Relaxed surfaces of BaPd2Sb2 (P4/nmm)

Miller indices refer to the conventional cell with roughly a = 4.8 Å, c = 10.8 Å. A slab's termination, or an adsorbate's site, needn't be the most stable one. Unless it was free, the lattice is the bulk crystal's, which may come from another functional.

A (100) slab (6 Ba, 12 Pd and 12 Sb atoms), relaxed in r2SCAN:
30
Lattice="4.7706 0 0 0 10.7908 0 0 0 27.7266" pbc="T T F"
Sb 1.193 1.32 7.8
Sb 3.578 5.394 7.751
Ba 1.193 8.233 7.894
Pd 1.193 4.085 8.022
Pd 3.578 0.191 8.336
Pd 1.193 10.764 10.131
Ba 3.578 2.706 10.248
Sb 1.193 5.472 10.228
Pd 3.578 6.723 10.155
Sb 3.578 9.471 10.463
Sb 1.193 1.341 12.57
Pd 1.193 4.126 12.625
Sb 3.578 5.453 12.664
Ba 1.193 8.139 12.726
Pd 3.578 0.022 12.853
Pd 1.193 10.769 14.874
Ba 3.578 2.652 15
Sb 1.193 5.338 15.063
Pd 3.578 6.665 15.101
Sb 3.578 9.45 15.156
Sb 1.193 1.32 17.264
Sb 3.578 5.319 17.499
Ba 1.193 8.085 17.479
Pd 3.578 0.027 17.595
Pd 1.193 4.068 17.572
Pd 1.193 10.6 19.39
Pd 3.578 6.706 19.705
Ba 3.578 2.558 19.833
Sb 3.578 9.471 19.927
Sb 1.193 5.397 19.975

A (112) slab (8 Ba, 16 Pd and 16 Sb atoms), relaxed in r2SCAN:
40
Lattice="6.7467 0 0 0 12.7263 0 0 0 25.8375" pbc="T T F"
Sb 0 11.086 8.036
Sb 1.748 2.741 8.417
Sb 4.999 2.741 8.417
Pd 0 4.723 8.427
Ba 3.373 12.21 8.457
Ba 3.373 6.102 8.63
Pd 1.414 9.126 9.123
Pd 5.333 9.126 9.123
Pd 0 0.815 9.242
Sb 0 7.013 9.65
Pd 3.373 2.94 10.604
Sb 3.373 9.428 10.808
Sb 1.686 0.972 11.365
Sb 5.061 0.972 11.365
Ba 0 4.094 11.508
Pd 1.832 7.31 11.606
Pd 4.915 7.31 11.606
Ba 0 10.591 11.62
Sb 3.373 5.204 12.202
Pd 3.373 11.731 12.274
Pd 0 1.203 13.563
Sb 0 7.731 13.636
Ba 3.373 2.343 14.218
Pd 1.542 5.625 14.231
Pd 5.205 5.625 14.231
Ba 3.373 8.84 14.33
Sb 1.687 11.963 14.472
Sb 5.059 11.963 14.472
Sb 0 3.506 15.03
Pd 0 9.994 15.234
Sb 3.373 5.921 16.188
Pd 3.373 12.119 16.595
Pd 1.959 3.808 16.714
Pd 4.787 3.808 16.714
Ba 0 6.832 17.207
Ba 0 0.725 17.381
Pd 3.373 8.212 17.411
Sb 1.626 10.193 17.421
Sb 5.121 10.193 17.421
Sb 3.373 1.848 17.801

A (103) slab (8 Ba, 16 Pd and 16 Sb atoms), relaxed in r2SCAN:
40
Lattice="4.7706 0 0 0 17.9241 0 0 0 25.8522" pbc="T T F"
Sb 3.578 6.246 7.875
Pd 1.193 14.906 8.384
Pd 3.578 3.657 8.491
Ba 1.193 0.666 8.629
Sb 1.193 12.303 8.575
Ba 3.578 9.642 8.705
Sb 3.578 15.957 8.896
Pd 1.193 6.915 9.048
Pd 3.578 13.298 9.212
Sb 1.193 4.277 9.279
Sb 3.578 2.276 10.786
Pd 1.193 11.118 10.981
Pd 3.578 17.526 11.14
Sb 1.193 8.482 11.209
Ba 3.578 5.842 11.538
Ba 1.193 14.816 11.493
Sb 3.578 12.129 11.735
Pd 1.193 3.135 11.796
Pd 3.578 9.471 12.107
Sb 1.193 0.421 12.202
Pd 1.193 7.331 13.745
Sb 3.578 16.381 13.65
Sb 1.193 4.673 14.118
Pd 3.578 13.667 14.056
Ba 1.193 10.96 14.314
Ba 3.578 1.986 14.359
Sb 3.578 8.32 14.643
Pd 1.193 17.2 14.712
Pd 3.578 5.684 14.871
Sb 1.193 14.526 15.066
Pd 1.193 3.504 16.641
Sb 3.578 12.525 16.573
Pd 3.578 9.887 16.804
Sb 1.193 0.845 16.956
Ba 1.193 7.16 17.147
Ba 3.578 16.136 17.223
Sb 3.578 4.499 17.277
Pd 1.193 13.145 17.361
Pd 3.578 1.896 17.468
Sb 1.193 10.556 17.977

A (111) slab (16 Ba, 32 Pd and 32 Sb atoms), relaxed in r2SCAN:
80
Lattice="11.7983 0 0 -3.858 12.9301 0 0 0 28.6788" pbc="T T F"
Sb 3.234 2.937 7.995
Sb 2.385 5.787 7.989
Sb 9.463 6.424 8.385
Sb 7.583 12.752 8.361
Ba -0.337 3.426 8.501
Ba -2.008 9.965 8.649
Pd 1.997 0.845 9.131
Pd 0.198 6.861 9.125
Pd 9.564 0.777 9.99
Pd 8.397 4.596 9.999
Pd 3.862 4.677 9.969
Pd 7.573 7.298 10.018
Pd 6.506 10.98 10.005
Ba 6.156 1.841 10.174
Ba 4.206 8.298 10.159
Pd 1.903 11.132 10.293
Sb 0.606 8.908 10.825
Sb -0.4 12.279 10.825
Sb 2.602 2.563 11.049
Sb 1.642 5.747 11.044
Sb 6.163 5.37 11.081
Sb 4.281 11.826 11.063
Sb 9.666 2.896 11.534
Sb 7.823 9.367 11.567
Ba 0.107 0.046 12.023
Ba -1.809 6.488 12.027
Pd 0.419 3.644 12.237
Pd -1.414 10.139 12.222
Pd 8.361 0.901 12.844
Pd 5.583 10.286 12.84
Pd 7.482 3.841 12.858
Pd 6.452 7.369 12.855
Pd 3.682 1.03 12.958
Pd 1.721 7.618 12.958
Ba 3.955 4.702 13.59
Ba 2.02 11.163 13.56
Sb 4.197 8.286 13.945
Sb 6.124 1.835 13.95
Sb -0.375 8.712 14.316
Sb -1.327 11.902 14.316
Sb 1.552 2.246 14.363
Sb 0.599 5.436 14.363
Sb 7.826 5.862 14.734
Sb 5.899 12.313 14.729
Ba 10.002 2.985 15.119
Ba 8.068 9.446 15.089
Pd 0.401 0.188 15.721
Pd -1.496 6.53 15.721
Pd 7.52 0.317 15.835
Pd 6.44 3.862 15.839
Pd 5.571 6.78 15.823
Pd 4.541 10.307 15.821
Pd -0.195 10.504 16.442
Pd 1.638 4.009 16.457
Ba 3.975 1.172 16.656
Ba 2.034 7.66 16.652
Sb 4.2 4.781 17.112
Sb 2.356 11.252 17.145
Sb 7.742 2.322 17.616
Sb -1.417 8.401 17.635
Sb 5.86 8.778 17.597
Sb -2.378 11.585 17.63
Sb 0.624 1.869 17.854
Sb -0.382 5.24 17.854
Pd 10.12 3.016 18.386
Ba 7.816 5.85 18.52
Ba 5.867 12.307 18.504
Pd 6.317 0.441 18.688
Pd 5.516 3.168 18.674
Pd 4.449 6.85 18.661
Pd 8.161 9.471 18.71
Pd 3.626 9.552 18.68
Pd 2.086 0.373 19.548
Pd 0.026 7.287 19.554
Ba 2.232 4.183 20.03
Ba 0.562 10.722 20.177
Sb 4.44 1.396 20.318
Sb 2.559 7.724 20.294
Sb -2.161 8.361 20.689
Sb -3.01 11.211 20.684

A (101) slab (6 Ba, 12 Pd and 12 Sb atoms), relaxed in r2SCAN:
30
Lattice="4.7706 0 0 0 11.7983 0 0 0 28.9401" pbc="T T F"
Ba 1.193 2.147 8.127
Sb 3.578 4.665 8.963
Sb 3.578 11.699 9.431
Pd 1.193 10.498 9.494
Pd 1.193 5.684 9.703
Pd 3.578 2.453 10.646
Sb 1.193 8.209 10.787
Pd 3.578 9.47 10.963
Sb 1.193 3.577 11.264
Ba 1.193 0.07 12.244
Ba 3.578 6.024 12.331
Sb 3.578 2.551 13.405
Pd 1.193 8.365 13.546
Sb 3.578 9.636 13.744
Pd 1.193 3.759 13.976
Pd 3.578 0.323 14.964
Sb 1.193 6.245 15.196
Pd 3.578 7.516 15.394
Sb 1.193 1.531 15.535
Ba 1.193 9.856 16.609
Ba 3.578 4.012 16.697
Sb 3.578 0.505 17.676
Pd 1.193 6.411 17.977
Sb 3.578 7.672 18.153
Pd 1.193 1.63 18.294
Pd 3.578 10.197 19.237
Pd 3.578 5.383 19.446
Sb 1.193 4.182 19.509
Sb 1.193 11.216 19.977
Ba 3.578 1.935 20.813

A (113) slab (10 Ba, 20 Pd and 20 Sb atoms), relaxed in r2SCAN with the first 19 atoms held:
50
Lattice="6.7467 0 0 3.3733 14.7938 0 0 0 27.8549" pbc="T T F"
Sb 5.06 14.114 11.915
Sb 8.433 14.114 11.915
Pd 6.747 11.991 12.237
Ba 6.747 2.487 12.573
Sb 3.373 7.683 12.821
Pd 1.687 5.563 13.146
Pd 5.06 5.563 13.146
Sb 3.373 3.444 13.47
Ba 6.747 8.64 13.718
Pd 3.373 13.929 14.055
Sb 5.06 11.806 14.376
Sb 8.433 11.806 14.376
Pd 3.373 9.684 14.698
Ba 3.373 0.18 15.034
Sb 6.747 5.375 15.282
Pd 1.687 3.256 15.606
Pd 5.06 3.256 15.606
Sb 6.747 1.136 15.931
Ba 3.373 6.332 16.179
Sb 3.373 12.207 8.036
Pd 4.798 10.087 8.635
Pd 8.696 10.087 8.635
Ba 6.747 13.256 8.672
Sb 3.373 7.963 8.889
Sb 1.691 1.538 9.348
Sb 5.055 1.538 9.348
Pd 6.747 3.547 9.645
Pd 3.373 14.274 9.795
Ba 3.373 4.661 10.024
Sb 6.747 10.057 10.349
Pd 5.216 7.862 10.752
Pd 8.278 7.862 10.752
Sb 6.747 5.717 11.067
Ba 3.373 10.988 11.381
Pd 3.373 1.393 11.512
Pd 6.747 11.57 16.522
Sb 5.076 9.433 16.815
Sb 8.418 9.433 16.815
Pd 6.747 7.341 17.329
Ba 3.373 12.65 17.473
Pd 1.929 0.952 17.719
Pd 4.817 0.952 17.719
Sb 3.373 3.121 17.659
Sb 6.747 13.576 18.44
Ba 6.747 3.873 18.695
Pd 3.373 8.878 18.76
Pd 3.373 5.224 19.143
Sb 5.195 7.076 19.596
Sb 8.299 7.076 19.596
Ba 6.747 10.257 19.772

A (104) slab (10 Ba, 20 Pd and 20 Sb atoms), relaxed in r2SCAN with the first 15 atoms held:
50
Lattice="4.7706 0 0 0 21.9222 0 0 0 27.5413" pbc="T T F"
Ba 1.193 9.723 12.542
Pd 3.578 4.273 12.597
Sb 3.578 7.001 12.575
Pd 3.578 12.504 12.614
Sb 3.578 15.235 12.597
Pd 1.193 2.197 13.771
Sb 1.193 13.158 13.771
Pd 1.193 15.888 13.753
Ba 3.578 18.669 13.825
Sb 1.193 21.391 13.792
Pd 3.578 0.121 14.945
Sb 3.578 2.849 14.923
Ba 1.193 5.571 14.891
Sb 3.578 11.082 14.945
Pd 3.578 8.352 14.962
Sb 3.578 1.83 7.9
Pd 3.578 21.149 8.08
Sb 1.193 21.499 9.012
Pd 1.193 2.25 9.124
Ba 3.578 5.046 9.14
Sb 1.193 7.658 9.358
Pd 1.193 10.255 9.521
Sb 3.578 19.397 10.114
Pd 3.578 8.536 10.17
Sb 3.578 11.234 10.175
Ba 1.193 13.893 10.268
Pd 3.578 16.774 10.487
Sb 1.193 3.552 11.429
Sb 1.193 17.414 11.373
Pd 1.193 20.122 11.374
Ba 3.578 0.848 11.476
Pd 1.193 6.182 11.583
Sb 1.193 9.047 16.085
Pd 1.193 11.74 16.117
Ba 3.578 14.503 16.11
Sb 1.193 17.202 16.187
Pd 1.193 19.964 16.172
Pd 3.578 18.098 17.121
Ba 1.193 1.491 17.182
Pd 3.578 4.214 17.222
Sb 3.578 6.861 17.319
Sb 3.578 20.746 17.314
Pd 1.193 7.384 18.179
Ba 3.578 10.358 18.446
Sb 1.193 4.741 18.486
Sb 1.193 13.012 18.525
Pd 1.193 15.691 18.576
Pd 3.578 13.983 19.168
Sb 3.578 16.589 19.373
Ba 1.193 19.09 19.392
